Relaxed structures from a DFT study of H at the coincidence interface of Al(111) with Al2-terminated α-Al2O3(0001)

They can include metastable forms and reference structures, such as a clean host or a free molecule. Learned potentials proposed many of the starting structures, and made any amorphous part.

A periodic cell (Al255H), relaxed in r2SCAN:
256
Lattice="15.9786 0 0 0 15.9786 0 0 0 15.9786" pbc="T T T"
Al 13.966 1.97 -0.001
Al 11.986 3.98 0
Al 15.974 3.981 -0.001
Al 3.996 11.983 -0.001
Al 13.951 14.013 -0.001
H 11.09 0.892 0.893
Al 13.967 -0.001 1.97
Al 0.011 1.993 1.993
Al 4.003 1.995 1.995
Al 8.01 1.981 1.981
Al 12.032 2.006 2.006
Al 2.001 3.99 1.994
Al 6 3.987 1.993
Al 10.001 3.975 1.983
Al 13.999 4.003 2.001
Al 0.007 5.991 1.993
Al 4.001 5.986 1.994
Al 7.996 5.985 1.994
Al 11.987 5.987 1.993
Al 2.001 7.986 1.994
Al 5.996 7.982 1.994
Al 9.99 7.98 1.995
Al 13.983 7.985 1.996
Al 0.002 9.986 1.994
Al 3.996 9.982 1.993
Al 7.992 9.983 1.994
Al 11.987 9.978 1.993
Al 1.997 11.984 1.99
Al 5.994 11.979 1.991
Al 9.988 11.976 1.996
Al 13.982 11.981 1.993
Al 0.001 13.979 1.993
Al 3.998 13.979 1.992
Al 7.979 13.964 2.002
Al 11.985 13.999 1.97
Al 9.978 15.933 2.005
Al 2.004 15.976 1.992
Al 5.999 15.974 1.992
Al 11.987 -0.001 3.981
Al 15.974 -0.002 3.981
Al 2.001 1.993 3.991
Al 6 1.993 3.987
Al 10.001 1.983 3.975
Al 13.999 2 4.004
Al 0.01 3.995 3.996
Al 4 3.991 3.991
Al 8.004 3.981 3.982
Al 11.997 3.998 3.998
Al 2.003 5.989 3.991
Al 5.999 5.985 3.991
Al 9.992 5.985 3.989
Al 13.99 5.994 3.994
Al 0.003 7.988 3.992
Al 4 7.982 3.992
Al 7.995 7.984 3.992
Al 11.987 7.986 3.993
Al 1.998 9.984 3.993
Al 5.995 9.981 3.992
Al 9.991 9.982 3.992
Al 13.981 9.985 3.992
Al 0.002 11.979 3.993
Al 3.995 11.98 3.991
Al 7.988 11.972 3.996
Al 11.987 11.989 3.982
Al 1.996 13.98 3.99
Al 5.991 13.976 3.993
Al 9.983 13.964 4.004
Al 13.982 13.979 3.991
Al 3.998 15.974 3.991
Al 7.987 15.969 3.996
Al 0.008 1.993 5.991
Al 4.001 1.994 5.987
Al 7.996 1.994 5.985
Al 11.987 1.993 5.987
Al 2.003 3.99 5.989
Al 5.999 3.99 5.985
Al 9.992 3.989 5.985
Al 13.99 3.994 5.995
Al 0.003 5.989 5.989
Al 4 5.988 5.988
Al 7.996 5.984 5.985
Al 11.986 5.99 5.99
Al 2 7.986 5.989
Al 5.997 7.984 5.988
Al 9.992 7.983 5.987
Al 13.984 7.987 5.991
Al 0.001 9.984 5.991
Al 3.997 9.982 5.99
Al 7.993 9.98 5.991
Al 11.987 9.983 5.988
Al 1.997 11.98 5.991
Al 5.995 11.978 5.992
Al 9.992 11.975 5.991
Al 13.98 11.98 5.988
Al 0.002 13.979 5.986
Al 3.996 13.978 5.992
Al 7.99 13.974 5.993
Al 11.988 13.979 5.99
Al 1.999 15.977 5.986
Al 5.995 15.975 5.989
Al 9.989 15.975 5.985
Al 13.985 15.977 5.989
Al 2.001 1.993 7.986
Al 5.996 1.993 7.982
Al 9.989 1.994 7.981
Al 13.983 1.996 7.985
Al 0.003 3.992 7.988
Al 4 3.992 7.983
Al 7.995 3.991 7.984
Al 11.987 3.993 7.986
Al 2 5.988 7.987
Al 5.997 5.988 7.984
Al 9.992 5.986 7.983
Al 13.984 5.99 7.987
Al 0.002 7.988 7.988
Al 3.998 7.988 7.988
Al 7.995 7.984 7.984
Al 11.986 7.988 7.988
Al 1.997 9.983 7.99
Al 5.995 9.982 7.988
Al 9.99 9.983 7.988
Al 13.983 9.986 7.988
Al -0.001 11.981 7.988
Al 3.997 11.979 7.989
Al 7.994 11.978 7.989
Al 11.987 11.98 7.987
Al 1.998 13.977 7.988
Al 5.994 13.977 7.987
Al 9.989 13.976 7.988
Al 13.984 13.976 7.988
Al 0.003 15.975 7.987
Al 3.996 15.976 7.987
Al 7.991 15.974 7.986
Al 11.987 15.975 7.984
Al 0.002 1.993 9.986
Al 3.996 1.993 9.982
Al 7.992 1.994 9.983
Al 11.986 1.993 9.979
Al 1.998 3.993 9.984
Al 5.995 3.992 9.981
Al 9.991 3.992 9.982
Al 13.981 3.992 9.986
Al 0.001 5.991 9.985
Al 3.997 5.99 9.983
Al 7.993 5.991 9.98
Al 11.987 5.988 9.983
Al 1.997 7.99 9.983
Al 5.995 7.988 9.982
Al 9.99 7.988 9.983
Al 13.983 7.988 9.986
Al 0 9.984 9.985
Al 3.996 9.984 9.985
Al 7.993 9.984 9.984
Al 11.986 9.987 9.987
Al 1.997 11.983 9.985
Al 5.993 11.981 9.984
Al 9.991 11.98 9.986
Al 13.982 11.982 9.988
Al -0.001 13.98 9.987
Al 3.996 13.979 9.984
Al 7.993 13.979 9.985
Al 11.986 13.978 9.984
Al 1.996 15.976 9.988
Al 5.996 15.976 9.984
Al 9.989 15.973 9.981
Al 13.982 15.973 9.984
Al 3.996 -0.001 11.983
Al 1.996 1.99 11.985
Al 5.994 1.991 11.979
Al 9.988 1.995 11.977
Al 13.982 1.993 11.982
Al 0.002 3.993 11.98
Al 3.995 3.991 11.98
Al 7.987 3.996 11.972
Al 11.987 3.982 11.989
Al 1.997 5.991 11.98
Al 5.995 5.991 11.978
Al 9.991 5.991 11.976
Al 13.98 5.987 11.98
Al -0.001 7.988 11.981
Al 3.997 7.988 11.979
Al 7.994 7.989 11.978
Al 11.986 7.987 11.98
Al 1.997 9.985 11.983
Al 5.993 9.984 11.982
Al 9.991 9.985 11.981
Al 13.982 9.987 11.982
Al 0.001 11.981 11.981
Al 3.995 11.981 11.982
Al 7.991 11.98 11.98
Al 11.985 11.993 11.993
Al 1.996 13.982 11.984
Al 5.997 13.981 11.982
Al 9.99 13.978 11.982
Al 13.98 13.981 11.984
Al 8 15.974 11.991
Al 11.985 15.974 11.983
Al 15.969 15.973 11.995
Al 13.951 -0.001 14.014
Al 0.001 1.992 13.979
Al 3.997 1.991 13.98
Al 7.979 2.002 13.965
Al 11.985 1.969 14
Al 1.996 3.989 13.98
Al 5.991 3.992 13.976
Al 9.983 4.004 13.964
Al 13.982 3.99 13.98
Al 0.002 5.986 13.979
Al 3.996 5.992 13.978
Al 7.99 5.993 13.975
Al 11.988 5.989 13.979
Al 1.998 7.988 13.978
Al 5.994 7.987 13.977
Al 9.989 7.987 13.976
Al 13.984 7.988 13.976
Al -0.001 9.987 13.98
Al 3.996 9.984 13.979
Al 7.993 9.985 13.979
Al 11.986 9.983 13.978
Al 1.996 11.984 13.982
Al 5.997 11.982 13.982
Al 9.991 11.982 13.978
Al 13.98 11.984 13.982
Al 0.001 13.983 13.983
Al 3.996 13.978 13.978
Al 7.988 13.981 13.981
Al 11.983 14.008 14.009
Al 2.001 15.974 13.981
Al 5.994 15.976 13.98
Al 10.011 15.975 14
Al 9.977 2.005 15.933
Al 2.004 1.992 15.976
Al 5.999 1.992 15.974
Al 3.998 3.991 15.974
Al 7.987 3.996 15.969
Al 1.999 5.986 15.977
Al 5.994 5.989 15.975
Al 9.989 5.985 15.975
Al 13.985 5.988 15.977
Al 0.003 7.986 15.976
Al 3.996 7.987 15.976
Al 7.991 7.986 15.974
Al 11.987 7.984 15.975
Al 1.996 9.987 15.976
Al 5.996 9.984 15.976
Al 9.989 9.98 15.974
Al 13.982 9.984 15.974
Al 8.001 11.991 15.974
Al 11.985 11.983 15.974
Al 15.969 11.995 15.974
Al 2.001 13.981 15.975
Al 5.994 13.98 15.976
Al 10.011 13.999 15.976
Al 0.004 15.976 15.976
Al 4 15.975 15.975
Al 7.998 15.976 15.976

A periodic cell (Al112HO48), relaxed in r2SCAN with the first 32 atoms held:
161
Lattice="8.4746 4.8928 0 -8.4746 4.8928 0 0 0 24.939" pbc="T T T"
Al 4.231 2.443 0.05
Al -0.007 4.89 0.05
Al 8.468 4.89 0.05
Al 4.231 7.336 0.05
O -1.29 0.753 21.197
O -5.527 3.199 21.197
O -2.948 3.177 21.197
O 2.947 3.199 21.197
O -0.02 3.4 21.197
O -7.185 5.623 21.197
O -1.29 5.646 21.197
O 1.29 5.623 21.197
O -4.257 5.847 21.197
O 4.218 5.847 21.197
O -2.948 8.069 21.197
O -0.02 8.293 21.197
Al 1.406 2.443 21.982
Al -2.832 4.89 21.982
Al 5.643 4.89 21.982
Al 1.406 7.336 21.982
Al 4.231 2.443 22.5
Al -0.007 4.89 22.5
Al 8.468 4.89 22.5
Al 4.231 7.336 22.5
Al 1.406 2.443 24.58
Al -2.832 4.89 24.58
Al 5.643 4.89 24.58
Al 1.406 7.336 24.58
Al -1.419 2.443 24.854
Al -5.656 4.89 24.854
Al 2.818 4.89 24.854
Al -1.419 7.336 24.854
Al 2.792 1.629 2.224
Al 0.014 1.655 2.229
Al 1.427 4.048 2.229
Al -4.224 4.101 2.227
Al -1.445 4.074 2.226
Al 4.253 4.101 2.227
Al 7.031 4.072 2.227
Al -2.812 6.497 2.228
Al 0.015 6.545 2.227
Al 2.795 6.521 2.224
Al 5.665 6.495 2.225
Al 1.427 8.941 2.228
Al -1.405 0.815 4.527
Al -5.643 3.263 4.534
Al -2.824 3.259 4.524
Al -0.002 3.258 4.524
Al 2.834 3.267 4.529
Al -7.06 5.698 4.526
Al -4.245 5.708 4.523
Al -1.408 5.713 4.527
Al 1.418 5.702 4.523
Al 4.238 5.708 4.522
Al -2.822 8.149 4.53
Al -0.004 8.15 4.524
Al -4.227 2.447 6.839
Al -1.409 2.44 6.811
Al 1.429 2.439 6.819
Al -5.64 4.89 6.828
Al -2.822 4.895 6.824
Al 0.013 4.901 6.817
Al 2.845 4.899 6.817
Al 5.661 4.889 6.835
Al -4.223 7.341 6.84
Al -1.403 7.34 6.83
Al 1.424 7.338 6.837
Al 0.01 9.775 6.832
Al 0.008 1.61 9.096
Al -4.233 4.075 9.144
Al -1.413 4.085 9.084
Al 1.442 4.09 9.082
Al 4.246 4.075 9.144
Al -5.633 6.519 9.15
Al 0.007 6.513 9.15
Al -2.816 1.633 9.155
Al -7.055 4.079 9.152
Al -2.816 6.527 9.152
Al 2.844 6.526 9.152
Al -1.397 8.963 9.159
Al 0.029 3.253 11.273
Al 2.796 3.286 11.436
Al 1.456 0.845 11.453
Al -1.445 0.87 11.464
Al -5.685 3.292 11.457
Al -2.766 3.277 11.454
Al -4.225 5.657 11.455
Al -1.435 5.719 11.453
Al 1.453 5.716 11.461
Al 4.231 5.661 11.453
Al 0.006 8.109 11.457
Al -2.771 8.181 11.469
H -0.045 3.187 13.022
Al 4.224 2.448 13.495
Al -4.252 2.454 13.499
Al 0.001 4.907 13.515
Al 8.464 4.894 13.5
Al -5.662 4.894 13.838
Al 2.815 4.892 13.848
Al -1.43 7.345 13.846
Al -1.439 2.423 13.884
O -0.016 1.489 14.807
O 2.929 1.696 14.785
O -4.249 3.943 14.784
O 4.223 3.943 14.787
O -1.315 4.146 14.782
O 7.166 4.14 14.787
O 1.295 4.156 14.803
O -0.015 6.395 14.788
O -2.951 6.593 14.785
O 2.931 6.589 14.785
O 5.518 6.586 14.801
O 1.288 9.037 14.785
Al -2.837 4.894 15.548
Al 1.404 2.447 15.557
Al 5.637 4.885 15.558
Al 1.403 7.341 15.551
Al 4.226 2.443 16.108
Al -0.01 4.893 16.117
Al 8.465 4.892 16.113
Al 4.227 7.336 16.113
O 1.402 0.953 16.93
O 0.111 3.194 16.928
O 2.696 3.186 16.929
O -2.837 3.399 16.927
O 5.636 3.398 16.926
O -4.125 5.639 16.925
O -1.541 5.635 16.927
O 4.347 5.638 16.93
O 6.932 5.632 16.931
O 1.399 5.848 16.93
O 0.112 8.087 16.927
O 2.697 8.081 16.926
Al -1.423 2.443 17.711
Al -5.658 4.891 17.708
Al 2.814 4.89 17.71
Al -1.422 7.338 17.708
Al 1.404 2.443 18.219
Al -2.833 4.89 18.215
Al 5.64 4.891 18.219
Al 1.404 7.337 18.217
O -2.712 1.695 19.062
O -0.127 1.701 19.062
O -1.425 3.936 19.061
O -6.948 4.14 19.061
O -4.364 4.147 19.06
O 1.526 4.141 19.061
O 4.111 4.147 19.062
O -5.661 6.382 19.062
O 2.813 6.383 19.062
O -2.711 6.587 19.06
O -0.127 6.594 19.061
O -1.425 8.829 19.061
Al 4.23 2.443 19.837
Al -0.008 4.89 19.837
Al 8.467 4.889 19.836
Al 4.229 7.337 19.837
Al -1.42 2.444 20.367
Al -5.657 4.89 20.366
Al 2.818 4.89 20.367
Al -1.42 7.336 20.366

A periodic cell (Al111HO48), relaxed in r2SCAN with the first 32 atoms held:
160
Lattice="8.4746 4.8928 0 -8.4746 4.8928 0 0 0 24.939" pbc="T T T"
Al 4.231 2.443 0.05
Al -0.007 4.89 0.05
Al 8.468 4.89 0.05
Al 4.231 7.336 0.05
O -1.29 0.753 21.197
O -5.527 3.199 21.197
O -2.948 3.177 21.197
O 2.947 3.199 21.197
O -0.02 3.4 21.197
O -7.185 5.623 21.197
O -1.29 5.646 21.197
O 1.29 5.623 21.197
O -4.257 5.847 21.197
O 4.218 5.847 21.197
O -2.948 8.069 21.197
O -0.02 8.293 21.197
Al 1.406 2.443 21.982
Al -2.832 4.89 21.982
Al 5.643 4.89 21.982
Al 1.406 7.336 21.982
Al 4.231 2.443 22.5
Al -0.007 4.89 22.5
Al 8.468 4.89 22.5
Al 4.231 7.336 22.5
Al 1.406 2.443 24.58
Al -2.832 4.89 24.58
Al 5.643 4.89 24.58
Al 1.406 7.336 24.58
Al -1.419 2.443 24.854
Al -5.656 4.89 24.854
Al 2.818 4.89 24.854
Al -1.419 7.336 24.854
Al 2.786 1.628 2.233
Al 0.005 1.653 2.239
Al 1.419 4.05 2.236
Al -4.231 4.098 2.237
Al -1.453 4.075 2.23
Al 4.24 4.099 2.234
Al 7.021 4.077 2.229
Al -2.821 6.496 2.243
Al 0.005 6.548 2.236
Al 2.787 6.521 2.238
Al 5.656 6.498 2.236
Al 1.417 8.944 2.238
Al -5.657 3.27 4.548
Al -2.836 3.255 4.544
Al -0.025 3.259 4.544
Al 5.638 3.254 4.542
Al -7.071 5.701 4.544
Al -4.258 5.702 4.543
Al -1.422 5.706 4.548
Al 1.399 5.696 4.542
Al 4.22 5.707 4.544
Al 7.049 5.713 4.548
Al -0.022 8.155 4.543
Al 2.813 3.26 4.55
Al 4.225 2.448 6.848
Al 2.807 4.891 6.846
Al -1.431 7.338 6.842
Al -1.424 2.447 6.865
Al 1.4 2.433 6.855
Al -5.659 4.885 6.864
Al -2.837 4.885 6.87
Al -0.024 4.884 6.881
Al 5.634 4.898 6.872
Al 8.463 4.894 6.856
Al 1.395 7.33 6.851
Al 4.221 7.343 6.857
Al -0.028 1.623 9.188
Al -1.458 4.046 9.242
Al -4.247 4.051 9.212
Al 1.392 4.07 9.169
Al 4.21 4.054 9.161
Al -5.659 6.513 9.165
Al -2.847 6.513 9.169
Al -0.029 6.51 9.163
Al 2.808 6.517 9.172
Al 5.626 6.536 9.2
Al -1.428 8.957 9.163
Al 1.385 8.967 9.164
Al 1.43 5.717 11.45
Al -0.037 3.197 11.485
Al 2.763 3.281 11.478
Al -4.249 5.621 11.465
Al -7.024 5.717 11.451
Al -1.472 5.705 11.461
Al 4.206 5.651 11.453
Al 6.988 5.731 11.459
Al -0.023 8.1 11.475
Al -2.8 8.153 11.452
Al 2.765 8.16 11.465
H -2.684 3.17 12.876
Al -4.141 2.512 13.445
Al -0.013 0.014 13.504
Al 4.232 2.444 13.499
Al -0.003 4.888 13.504
Al -1.424 2.469 13.847
Al -1.419 7.34 13.845
Al -5.651 4.891 13.85
Al 2.826 4.911 13.862
O -0.006 1.499 14.783
O 4.231 3.946 14.781
O -4.243 3.951 14.785
O -7.179 4.147 14.776
O -1.29 4.15 14.799
O 1.298 4.148 14.782
O 7.176 4.142 14.782
O -0.006 6.393 14.779
O -5.536 6.587 14.784
O -2.943 6.593 14.786
O 2.94 6.59 14.769
O 5.537 6.576 14.785
Al 1.408 2.447 15.547
Al 5.647 4.892 15.549
Al 1.415 7.338 15.538
Al -2.827 4.894 15.554
Al 4.233 2.446 16.11
Al -0.006 4.893 16.111
Al 8.471 4.892 16.11
Al 4.229 7.33 16.082
O 1.406 0.952 16.923
O 0.119 3.193 16.925
O 2.702 3.188 16.923
O -2.834 3.398 16.919
O 5.642 3.4 16.924
O -4.12 5.641 16.925
O -1.536 5.637 16.927
O 4.353 5.638 16.922
O 6.94 5.633 16.926
O 1.405 5.845 16.922
O 0.117 8.087 16.922
O 2.701 8.079 16.917
Al -1.42 2.445 17.703
Al -5.654 4.888 17.703
Al 2.821 4.892 17.705
Al -1.417 7.339 17.707
Al 1.407 2.443 18.214
Al -2.831 4.89 18.215
Al 5.644 4.892 18.213
Al 1.408 7.337 18.209
O -2.709 1.695 19.059
O -0.124 1.701 19.059
O -1.423 3.936 19.058
O -6.946 4.14 19.057
O -4.362 4.147 19.058
O 1.528 4.141 19.059
O 4.113 4.148 19.059
O -5.659 6.383 19.059
O 2.815 6.383 19.058
O -2.709 6.588 19.06
O -0.123 6.594 19.058
O -1.422 8.829 19.059
Al 4.231 2.444 19.835
Al -0.006 4.891 19.834
Al 8.469 4.89 19.834
Al 4.231 7.336 19.833
Al -1.419 2.443 20.364
Al -5.656 4.89 20.364
Al 2.818 4.89 20.364
Al -1.419 7.336 20.365

A periodic cell (Al112HO48), relaxed in r2SCAN with the first 32 atoms held:
161
Lattice="8.4746 4.8928 0 -8.4746 4.8928 0 0 0 24.939" pbc="T T T"
Al 4.231 2.443 0.05
Al -0.007 4.89 0.05
Al 8.468 4.89 0.05
Al 4.231 7.336 0.05
O -1.29 0.753 21.197
O -5.527 3.199 21.197
O -2.948 3.177 21.197
O 2.947 3.199 21.197
O -0.02 3.4 21.197
O -7.185 5.623 21.197
O -1.29 5.646 21.197
O 1.29 5.623 21.197
O -4.257 5.847 21.197
O 4.218 5.847 21.197
O -2.948 8.069 21.197
O -0.02 8.293 21.197
Al 1.406 2.443 21.982
Al -2.832 4.89 21.982
Al 5.643 4.89 21.982
Al 1.406 7.336 21.982
Al 4.231 2.443 22.5
Al -0.007 4.89 22.5
Al 8.468 4.89 22.5
Al 4.231 7.336 22.5
Al 1.406 2.443 24.58
Al -2.832 4.89 24.58
Al 5.643 4.89 24.58
Al 1.406 7.336 24.58
Al -1.419 2.443 24.854
Al -5.656 4.89 24.854
Al 2.818 4.89 24.854
Al -1.419 7.336 24.854
Al 2.788 1.628 2.228
Al 0.009 1.653 2.231
Al 1.421 4.05 2.232
Al -4.228 4.098 2.232
Al -1.448 4.074 2.23
Al 4.245 4.099 2.233
Al 7.026 4.074 2.23
Al -2.815 6.494 2.232
Al 0.009 6.546 2.232
Al 2.788 6.521 2.228
Al 5.659 6.496 2.233
Al 1.422 8.943 2.233
Al -1.413 0.818 4.534
Al -5.651 3.266 4.537
Al -2.827 3.254 4.536
Al -0.011 3.259 4.532
Al 2.821 3.263 4.539
Al -7.067 5.702 4.534
Al -4.25 5.704 4.529
Al -1.413 5.71 4.537
Al 1.407 5.701 4.532
Al 4.223 5.706 4.533
Al -2.829 8.146 4.536
Al -0.012 8.153 4.534
Al -0.001 0.002 6.844
Al -4.239 2.448 6.843
Al -1.414 2.445 6.832
Al 1.412 2.444 6.848
Al 4.235 2.447 6.845
Al -5.652 4.893 6.834
Al -2.828 4.893 6.842
Al 0 4.893 6.846
Al 2.821 4.892 6.832
Al 5.653 4.892 6.841
Al -1.414 7.339 6.835
Al 1.41 7.333 6.841
Al -4.255 4.073 9.147
Al -1.433 4.086 9.144
Al 4.247 4.084 9.138
Al 1.407 8.95 9.142
Al -2.825 1.641 9.151
Al -0.004 1.629 9.168
Al 2.82 1.63 9.171
Al 1.409 4.075 9.169
Al -2.836 6.537 9.158
Al -0.013 6.508 9.153
Al 2.83 6.514 9.151
Al -1.4 8.969 9.158
Al -0.054 3.256 11.444
Al 2.842 3.308 11.44
Al -7.037 5.664 11.442
Al -1.443 0.856 11.454
Al -2.812 3.289 11.459
Al 5.709 3.303 11.466
Al -4.265 5.667 11.454
Al -1.489 5.743 11.466
Al 1.455 5.707 11.456
Al 4.25 5.677 11.457
Al 0.001 8.075 11.467
Al 2.785 8.155 11.457
H 1.411 2.447 12.22
Al -0.024 4.908 13.499
Al -4.222 7.345 13.499
Al 4.23 7.34 13.504
Al -0.015 9.764 13.499
Al -1.423 2.449 13.84
Al -5.659 4.885 13.841
Al 2.824 4.893 13.842
Al -1.419 7.337 13.837
O -0.006 1.496 14.775
O 2.934 1.696 14.774
O -4.247 3.944 14.788
O 4.232 3.945 14.787
O -1.306 4.143 14.787
O 1.291 4.142 14.774
O 7.172 4.14 14.788
O -0.009 6.389 14.789
O -2.946 6.591 14.788
O 2.935 6.586 14.787
O 5.53 6.591 14.787
O 1.291 9.033 14.787
Al 1.406 2.445 15.541
Al -2.833 4.892 15.552
Al 5.645 4.893 15.551
Al 1.406 7.336 15.551
Al 4.23 2.445 16.108
Al -0.006 4.889 16.108
Al 8.47 4.891 16.108
Al 4.231 7.337 16.112
O 1.404 0.953 16.922
O 0.116 3.192 16.922
O 2.699 3.188 16.922
O -2.835 3.399 16.927
O 5.64 3.399 16.926
O -4.123 5.64 16.924
O -1.538 5.634 16.927
O 4.354 5.64 16.927
O 6.938 5.635 16.924
O 1.403 5.843 16.924
O 0.116 8.086 16.926
O 2.7 8.079 16.927
Al -1.418 2.444 17.706
Al -5.657 4.891 17.706
Al 2.819 4.89 17.706
Al -1.419 7.337 17.706
Al 1.406 2.444 18.211
Al -2.831 4.891 18.216
Al 5.644 4.89 18.215
Al 1.405 7.337 18.215
O -2.709 1.694 19.06
O -0.124 1.701 19.058
O -1.422 3.936 19.059
O -6.947 4.141 19.059
O -4.362 4.148 19.06
O 1.528 4.14 19.058
O 4.112 4.147 19.059
O -5.661 6.383 19.058
O 2.814 6.382 19.06
O -2.71 6.587 19.06
O -0.125 6.593 19.06
O -1.423 8.829 19.06
Al 4.23 2.443 19.835
Al -0.006 4.89 19.835
Al 8.468 4.89 19.835
Al 4.231 7.336 19.835
Al -1.419 2.444 20.365
Al -5.656 4.89 20.365
Al 2.818 4.89 20.365
Al -1.419 7.336 20.366

A periodic cell (Al112HO48), relaxed in r2SCAN with the first 32 atoms held:
161
Lattice="8.4746 4.8928 0 -8.4746 4.8928 0 0 0 24.939" pbc="T T T"
Al 4.231 2.443 0.05
Al -0.007 4.89 0.05
Al 8.468 4.89 0.05
Al 4.231 7.336 0.05
O -1.29 0.753 21.197
O -5.527 3.199 21.197
O -2.948 3.177 21.197
O 2.947 3.199 21.197
O -0.02 3.4 21.197
O -7.185 5.623 21.197
O -1.29 5.646 21.197
O 1.29 5.623 21.197
O -4.257 5.847 21.197
O 4.218 5.847 21.197
O -2.948 8.069 21.197
O -0.02 8.293 21.197
Al 1.406 2.443 21.982
Al -2.832 4.89 21.982
Al 5.643 4.89 21.982
Al 1.406 7.336 21.982
Al 4.231 2.443 22.5
Al -0.007 4.89 22.5
Al 8.468 4.89 22.5
Al 4.231 7.336 22.5
Al 1.406 2.443 24.58
Al -2.832 4.89 24.58
Al 5.643 4.89 24.58
Al 1.406 7.336 24.58
Al -1.419 2.443 24.854
Al -5.656 4.89 24.854
Al 2.818 4.89 24.854
Al -1.419 7.336 24.854
Al 2.789 1.632 2.229
Al 0.013 1.657 2.228
Al -4.227 4.101 2.228
Al -1.447 4.077 2.224
Al 1.425 4.054 2.231
Al 4.249 4.102 2.228
Al 7.025 4.077 2.224
Al -2.814 6.497 2.23
Al 0.01 6.548 2.233
Al 2.789 6.526 2.226
Al 5.661 6.499 2.233
Al 1.421 8.947 2.231
Al -1.413 0.821 4.529
Al 1.411 0.814 4.533
Al -5.656 3.271 4.53
Al -2.83 3.262 4.525
Al -0.005 3.268 4.523
Al 2.825 3.267 4.536
Al -4.249 5.709 4.531
Al -1.412 5.715 4.535
Al 1.408 5.707 4.533
Al 4.225 5.708 4.523
Al -2.83 8.146 4.525
Al -0.01 8.155 4.529
Al 0 0.005 6.843
Al -4.247 2.459 6.812
Al -1.405 2.458 6.803
Al 1.414 2.45 6.838
Al 4.237 2.454 6.844
Al -5.649 4.895 6.836
Al -2.826 4.896 6.841
Al 0 4.898 6.844
Al 2.823 4.898 6.833
Al 5.65 4.884 6.812
Al -1.412 7.344 6.829
Al 1.415 7.342 6.843
Al -2.827 1.635 9.028
Al -0.016 1.634 9.148
Al 2.823 1.635 9.143
Al 1.405 4.087 9.146
Al -2.829 6.548 9.15
Al -0.006 6.527 9.138
Al -7.063 4.088 9.152
Al -4.232 4.074 9.159
Al -1.423 4.08 9.168
Al 4.229 4.089 9.156
Al 7.062 4.09 9.151
Al 2.839 6.526 9.164
H -2.871 1.712 10.914
Al -4.254 5.711 11.444
Al 1.417 5.727 11.447
Al -1.38 0.811 11.46
Al 0.001 3.222 11.452
Al -5.676 3.291 11.459
Al 2.75 3.264 11.456
Al 5.694 3.311 11.464
Al 4.142 5.592 11.512
Al -7.012 5.722 11.459
Al -1.441 5.801 11.456
Al 0.019 8.118 11.455
Al -2.757 3.441 11.551
Al 4.231 2.457 13.502
Al -0.026 4.89 13.498
Al 4.243 7.327 13.502
Al 0.004 9.782 13.511
Al -1.431 2.434 13.836
Al -5.647 4.888 13.842
Al -1.419 7.339 13.848
Al 2.812 4.893 13.858
O -0.01 1.496 14.782
O -4.246 3.941 14.788
O 4.226 3.941 14.792
O -1.303 4.137 14.784
O 1.29 4.144 14.783
O -0.01 6.389 14.787
O -5.539 6.586 14.783
O -2.946 6.59 14.786
O 2.933 6.586 14.787
O 5.529 6.586 14.801
O -1.3 9.031 14.79
O 1.294 9.036 14.787
Al 1.405 2.443 15.547
Al -2.831 4.889 15.549
Al 5.644 4.887 15.555
Al 1.406 7.337 15.551
Al 4.23 2.442 16.111
Al -0.006 4.889 16.109
Al 8.467 4.889 16.115
Al 4.232 7.335 16.113
O 1.403 0.951 16.925
O 0.115 3.191 16.924
O 2.698 3.186 16.926
O -2.834 3.399 16.927
O 5.64 3.397 16.927
O -4.122 5.638 16.926
O -1.538 5.633 16.925
O 4.351 5.637 16.93
O 6.938 5.632 16.929
O 1.403 5.843 16.926
O 0.116 8.084 16.927
O 2.699 8.079 16.927
Al -1.419 2.443 17.707
Al -5.656 4.889 17.707
Al 2.817 4.889 17.709
Al -1.419 7.335 17.708
Al 1.406 2.443 18.215
Al -2.832 4.889 18.215
Al 5.643 4.89 18.218
Al 1.406 7.336 18.216
O -2.71 1.694 19.061
O -0.125 1.7 19.06
O -1.423 3.936 19.06
O -6.947 4.14 19.06
O -4.362 4.147 19.06
O 1.528 4.14 19.06
O 4.112 4.146 19.061
O -5.661 6.382 19.06
O 2.814 6.382 19.061
O -2.71 6.586 19.06
O -0.125 6.593 19.06
O -1.423 8.828 19.061
Al 4.23 2.443 19.836
Al -0.007 4.889 19.836
Al 8.468 4.89 19.836
Al 4.23 7.336 19.836
Al -1.419 2.443 20.366
Al -5.657 4.889 20.366
Al 2.818 4.889 20.367
Al -1.419 7.336 20.366
